Relaxed point defects in In8SbAs7 (F-43m)

Each is one defect in a periodic cell, named by the atoms that it adds and removes. Nearby atoms may have rearranged, and its site needn't be the most stable one. Unless it was free, the lattice is the bulk crystal's, which may come from another functional.

One interstitial Se atom (As28In32Sb4Se, charge -2), relaxed in r2SCAN+rVV10:
65
Lattice="0 12.2778 0 -12.2778 0 0 0 0 12.2778" pbc="T T T"
Sb -0.026 0.011 0.025
Sb -6.126 6.113 0.019
As -0.012 6.123 0.011
In -4.582 1.549 1.531
In -10.75 7.665 1.525
In -7.68 10.732 1.511
In -10.604 1.569 1.579
In -7.823 4.559 1.574
In -1.555 4.575 1.551
In -4.568 7.807 1.577
In -1.58 10.592 1.58
As -6.312 3.085 3.049
As -12.082 3.068 3.066
Se -3.067 3.059 3.071
As -9.208 6.199 3.075
As -3.064 6.328 3.061
As -12.215 9.205 3.077
As -6.196 9.211 3.07
As -3.054 12.097 3.059
As -9.196 12.219 3.07
In -7.783 1.588 4.544
In -4.549 10.618 4.547
In -1.525 1.554 4.588
In -10.602 4.556 4.563
In -4.577 4.609 4.577
In -7.669 7.678 4.622
In -1.577 7.805 4.564
In -10.732 10.746 4.619
Sb -6.108 0.024 6.111
As -6.143 6.138 6.142
Sb -0.021 6.109 6.124
As -9.209 9.206 6.149
As -12.271 12.267 6.146
As -9.198 3.062 6.19
As -3.072 9.207 6.192
As -3.052 3.085 6.316
In -10.732 1.515 7.669
In -7.679 4.619 7.674
In -10.709 7.707 7.71
In -4.623 7.677 7.67
In -7.703 10.713 7.7
In -1.517 10.731 7.674
In -4.545 1.589 7.79
In -1.576 4.56 7.825
As -12.213 3.058 9.209
As -6.196 3.064 9.198
As -9.215 6.14 9.212
As -3.077 6.199 9.211
As -12.275 9.198 9.215
As -6.15 9.206 9.207
As -3.07 12.217 9.197
As -9.209 12.263 9.209
In -1.579 1.569 10.603
In -4.567 4.555 10.603
In -7.669 1.515 10.733
In -10.747 4.611 10.747
In -7.712 7.707 10.704
In -10.711 10.704 10.707
In -4.622 10.746 10.732
In -1.528 7.667 10.75
As -3.069 3.067 12.082
As -9.21 3.058 12.214
As -3.079 9.207 12.216
As -9.218 9.196 12.27
As -6.145 12.268 12.273

One interstitial Se atom (As28In32Sb4Se), loosely relaxed in r2SCAN+rVV10:
65
Lattice="0 12.2778 0 -12.2778 0 0 0 0 12.2778" pbc="T T T"
As -6.121 0.01 0.021
Sb -0.007 0.086 0.027
As -9.227 3.052 0.022
In -1.895 5.026 1.182
In -4.553 1.575 1.536
In -10.747 7.725 1.525
In -7.604 10.665 1.482
In -7.712 4.552 1.556
In -4.583 7.765 1.578
In -1.598 10.731 1.577
In -10.458 1.4 1.656
Se -1.258 2.743 1.995
As -9.19 6.179 3.016
As -6.149 3.058 3.057
As -3.148 6.228 3.113
As -6.171 9.163 3.076
As -0.002 9.242 3.054
As -9.048 12.089 3.134
As -3.1 12.252 3.116
As -11.786 2.538 3.625
In -10.663 4.68 4.545
In -1.613 7.816 4.544
In -4.603 10.667 4.532
In -7.72 1.582 4.567
In -4.614 4.565 4.584
In -7.674 7.641 4.627
In -10.735 10.702 4.642
In -1.566 1.329 4.832
As -3.079 3.048 6.147
As -9.267 3.056 6.109
As -6.152 6.091 6.133
Sb -0.059 6.173 6.116
As -9.212 9.154 6.164
As -3.125 9.222 6.156
Sb -6.15 12.26 6.159
As -12.258 12.111 6.289
In -7.736 4.571 7.618
In -4.644 7.659 7.644
In -10.745 1.499 7.687
In -4.536 1.543 7.741
In -1.602 4.551 7.72
In -10.703 7.683 7.743
In -7.75 10.675 7.739
In -1.577 10.66 7.747
As -6.26 2.994 9.11
As -0.012 3.064 9.191
As -9.233 6.079 9.215
As -3.098 6.157 9.178
As -6.151 9.193 9.206
As -0.009 9.166 9.219
As -9.224 12.26 9.233
As -3.055 12.259 9.246
In -4.771 4.603 10.474
In -1.637 1.67 10.712
In -7.789 7.738 10.66
In -1.579 7.709 10.715
In -10.774 10.715 10.698
In -4.642 10.754 10.739
In -7.693 1.505 10.776
In -10.787 4.568 10.759
As -3.313 3.172 12.07
As -12.256 6.239 12.205
Sb -6.169 6.18 12.243
As -9.239 9.238 12.245
As -3.087 9.234 12.272

One interstitial Se atom (As28In32Sb4Se, charge -1, atomic moments summing to 0.6 μB), relaxed in r2SCAN+rVV10:
65
Lattice="0 12.2778 0 -12.2778 0 0 0 0 12.2778" pbc="T T T"
As -9.211 3.061 0.005
Sb -6.111 6.139 -0.001
As -0.008 6.134 -0.001
Sb -0.025 12.276 0.009
In -4.523 1.475 1.448
In -1.634 4.641 1.484
In -10.725 7.643 1.521
In -7.712 10.746 1.519
In -10.684 1.576 1.597
In -7.74 4.563 1.575
In -4.593 7.835 1.581
In -1.547 10.575 1.577
As -6.15 3.094 3.037
As -9.194 0.004 3.074
As -12.249 3.068 3.065
Se -3.078 3.058 3.08
As -9.211 6.135 3.073
As -3.085 6.348 3.062
As -12.178 9.2 3.073
As -6.23 9.22 3.076
As -3.041 12.084 3.051
In -7.688 1.603 4.529
In -4.561 10.618 4.541
In -10.688 4.542 4.552
In -7.695 7.659 4.618
In -1.559 7.813 4.551
In -10.705 10.759 4.616
In -1.557 1.47 4.669
In -4.533 4.679 4.67
Sb -6.094 0.013 6.128
As -9.197 3.059 6.123
Sb -0.029 6.126 6.134
As -6.166 6.152 6.166
As -9.205 9.205 6.151
As -3.072 9.204 6.172
As -12.258 12.237 6.175
As -3.048 3.078 6.337
In -10.704 1.518 7.651
In -7.714 4.608 7.661
In -10.706 7.715 7.714
In -4.614 7.684 7.669
In -7.701 10.706 7.706
In -1.539 10.716 7.686
In -4.561 1.589 7.813
In -1.55 4.558 7.836
As -12.177 3.061 9.209
As -6.232 3.062 9.199
As -9.219 6.14 9.213
As -3.073 6.19 9.203
As -6.139 9.208 9.205
As -0.004 9.196 9.214
As -3.068 12.226 9.209
As -9.203 12.264 9.207
In -1.553 1.574 10.591
In -4.593 4.563 10.578
In -7.714 7.717 10.69
In -1.531 7.669 10.745
In -10.705 10.698 10.693
In -4.615 10.738 10.735
In -7.695 1.516 10.759
In -10.724 4.61 10.77
As -3.078 3.07 12.051
As -3.073 9.206 12.229
As -9.219 9.197 12.266
As -6.163 12.248 12.262
